Relaxed structures: Fm-3m Au(100) on Fm-3m LiF(100)

5 cells of Au(100) on 5 of LiF(100), with [03-1] along [01-3]; the film is strained by −3.5% and −3.5% in the plane and +5.3% along its normal. The learned potential PET-MAD placed the film on the substrate, for up to three pairs of terminations. DFT then relaxed up to 6 Å on each side of the interface, with the rest of the substrate held and the rest of the film rigid, and the same atoms of each slab alone.

The interface (Au30F45Li45), relaxed in r2SCAN+rVV10:
120
Lattice="2.8046 5.6093 0 -5.6093 2.8046 0 0 0 43.2" pbc="T T F"
F -1.398 1.402 6.742
F -4.202 4.207 6.742
F -1.398 4.207 6.742
F 1.407 4.207 6.742
F -1.398 7.011 6.742
Li -2.803 2.803 6.824
Li 0.001 2.803 6.824
Li -2.803 5.607 6.824
Li 0.001 5.607 6.824
Li -2.803 8.412 6.824
Li -1.398 1.404 8.757
F -5.607 2.804 8.768
F -2.802 2.804 8.768
F 0.003 2.804 8.768
Li -4.203 4.209 8.757
Li -1.398 4.209 8.757
Li 1.407 4.209 8.757
F -2.802 5.609 8.768
F 0.003 5.609 8.768
Li -1.398 7.013 8.757
Li 0 0 10.757
F -1.402 1.402 10.757
Li -2.805 2.805 10.757
Li 0 2.805 10.757
F -4.207 4.207 10.757
F -1.402 4.207 10.757
F 1.402 4.207 10.757
Li -2.805 5.609 10.757
Li 0 5.609 10.757
F -1.402 7.012 10.757
F 0 0 12.74
Li -1.402 1.402 12.74
F -2.805 2.805 12.74
F 0 2.805 12.74
Li -4.207 4.207 12.74
Li -1.402 4.207 12.74
Li 1.402 4.207 12.74
F -2.805 5.609 12.74
F 0 5.609 12.74
Li -1.402 7.012 12.74
Li 0 0 14.723
F -1.402 1.402 14.723
Li -2.805 2.805 14.723
Li 0 2.805 14.723
F -4.207 4.207 14.723
F -1.402 4.207 14.723
F 1.402 4.207 14.723
Li -2.805 5.609 14.723
Li 0 5.609 14.723
F -1.402 7.012 14.723
F 0 0 16.707
Li -1.402 1.402 16.707
F -2.805 2.805 16.707
F 0 2.805 16.707
Li -4.207 4.207 16.707
Li -1.402 4.207 16.707
Li 1.402 4.207 16.707
F -2.805 5.609 16.707
F 0 5.609 16.707
Li -1.402 7.012 16.707
Li -0.001 0 18.694
F -1.402 1.402 18.696
Li -2.808 2.804 18.696
Li -0.002 2.804 18.694
F -4.207 4.207 18.696
F -1.403 4.207 18.695
F 1.402 4.207 18.697
Li -2.807 5.609 18.696
Li -0.002 5.61 18.695
F -1.402 7.012 18.697
F 0 0.002 20.683
Li -1.402 1.398 20.689
F -2.803 2.805 20.684
F -0.002 2.807 20.684
Li -4.212 4.204 20.694
Li -1.407 4.206 20.684
Li 1.402 4.208 20.69
F -2.805 5.607 20.684
F -0.002 5.608 20.684
Li -1.405 7.014 20.694
Li -2.801 2.797 22.647
Li 0.002 2.807 22.642
Li -2.81 5.605 22.648
Li -0.003 5.611 22.644
Li 0.001 0.002 22.663
F -1.403 1.402 22.686
F -4.208 4.207 22.684
F -1.404 4.208 22.697
F 1.403 4.208 22.685
F -1.403 7.012 22.682
Au 0.226 2.163 25.642
Au -3.709 2.724 25.634
Au -1.46 4.409 25.602
Au 0.785 6.1 25.63
Au -3.15 6.657 25.627
Au -0.06 0.203 27.783
Au -1.743 2.451 27.772
Au 0.498 4.133 27.768
Au -3.421 4.693 27.77
Au -1.183 6.371 27.765
Au 0.221 2.169 29.925
Au -3.705 2.727 29.925
Au -1.462 4.412 29.925
Au 0.78 6.094 29.925
Au -3.145 6.654 29.925
Au -0.06 0.203 32.08
Au -1.743 2.447 32.08
Au 0.501 4.129 32.08
Au -3.426 4.69 32.08
Au -1.182 6.373 32.08
Au 0.215 2.16 34.26
Au -3.711 2.721 34.26
Au -1.467 4.404 34.26
Au 0.776 6.086 34.26
Au -3.15 6.647 34.26
Au -0.064 0.197 36.441
Au -1.747 2.441 36.441
Au 0.497 4.123 36.441
Au -3.43 4.684 36.441
Au -1.186 6.367 36.441

The strained slab of Fm-3m Au(100) alone (Au30), relaxed in r2SCAN+rVV10:
30
Lattice="2.8046 5.6093 0 -5.6093 2.8046 0 0 0 24" pbc="T T F"
Au 0.225 2.158 6.607
Au -3.701 2.719 6.607
Au -1.458 4.402 6.607
Au 0.786 6.085 6.607
Au -3.141 6.646 6.607
Au -0.058 0.198 8.759
Au -1.741 2.442 8.76
Au 0.503 4.125 8.758
Au -3.423 4.686 8.759
Au -1.18 6.368 8.759
Au 0.221 2.164 10.917
Au -3.705 2.725 10.917
Au -1.461 4.408 10.917
Au 0.782 6.09 10.917
Au -3.144 6.652 10.916
Au -0.06 0.202 13.078
Au -1.742 2.446 13.078
Au 0.501 4.128 13.078
Au -3.425 4.689 13.078
Au -1.181 6.372 13.078
Au 0.216 2.159 15.258
Au -3.71 2.72 15.258
Au -1.467 4.402 15.258
Au 0.777 6.085 15.258
Au -3.15 6.646 15.258
Au -0.064 0.196 17.438
Au -1.747 2.44 17.438
Au 0.497 4.122 17.438
Au -3.429 4.683 17.438
Au -1.186 6.366 17.438
